Relaxed crystal structures

Zn2(SO4)S (I-42d), relaxed in r2SCAN:
{"group": "I-42d", "cell": {"a": 6.075, "c": 12.893}, "sites": [["Zn", "8d", 0.1176, 0.25, 0.125], ["S", "4a", 0, 0, 0], ["S", "4b", 0, 0, 0.5], ["O", "16e", 0.2998, 0.4924, 0.0649]]}

Zn2(SO4)S (Cc), relaxed in r2SCAN:
{"group": "Cc", "cell": {"a": 8.591, "b": 8.592, "c": 7.745, "beta": 123.68}, "sites": [["Zn", "4a", 0, 0.0602, 0], ["Zn", "4a", 0.1332, 0.3076, 0.5019], ["S", "4a", 0.4415, 0.3759, 0.751], ["S", "4a", 0.4429, 0.1217, 0.251], ["O", "4a", 0.1048, 0.4828, 0.875], ["O", "4a", 0.2728, 0.0257, 0.1266], ["O", "4a", 0.4184, 0.2252, 0.3866], ["O", "4a", 0.4754, 0.218, 0.1159]]}

Cd2(SO4)S (I-42d), relaxed in r2SCAN:
{"group": "I-42d", "cell": {"a": 6.464, "c": 13.676}, "sites": [["Cd", "8d", 0.1269, 0.25, 0.125], ["S", "4a", 0, 0, 0], ["S", "4b", 0, 0, 0.5], ["O", "16e", 0.3114, 0.5095, 0.0615]]}

Zn3(SO4)2S (C2), relaxed in r2SCAN:
{"group": "C2", "cell": {"a": 14.339, "b": 6.835, "c": 4.413, "beta": 109.69}, "sites": [["S", "2a", 0, 0.075, 0], ["Zn", "2b", 0, 0.2333, 0.5], ["Zn", "4c", 0.3698, 0.3652, 0.8699], ["S", "4c", 0.3384, 0.0566, 0.3639], ["O", "4c", 0.4103, 0.1433, 0.6569], ["O", "4c", 0.3065, 0.2053, 0.1073], ["O", "4c", 0.3865, 0.8902, 0.2609], ["O", "4c", 0.2495, 0.9892, 0.4324]]}

Zn2(SO4)S (P21), relaxed in r2SCAN:
{"group": "P2_1", "cell": {"a": 4.293, "b": 6.869, "c": 7.755, "beta": 90.91}, "sites": [["Zn", "2a", -0.0105, 0, 0.0722], ["Zn", "2a", 0.6397, 0.3397, 0.2943], ["S", "2a", 0.1394, 0.306, 0.1605], ["S", "2a", 0.5017, 0.8044, 0.2981], ["O", "2a", 0.6976, 0.9831, 0.278], ["O", "2a", 0.289, 0.7913, 0.146], ["O", "2a", 0.3176, 0.8208, 0.4552], ["O", "2a", 0.7048, 0.6332, 0.3007]]}

Zn2(SO4)S (C2/m), relaxed in r2SCAN:
{"group": "C2/m", "cell": {"a": 9.669, "b": 12.07, "c": 4.166, "beta": 91.57}, "sites": [["Zn", "4g", 0, 0.1289, 0], ["Zn", "4i", 0.2835, 0, 0.6492], ["S", "4i", 0.17, 0, 0.144], ["S", "4h", 0, 0.3055, 0.5], ["O", "8j", 0.0882, 0.2332, 0.7096], ["O", "8j", 0.0899, 0.374, 0.3018]]}
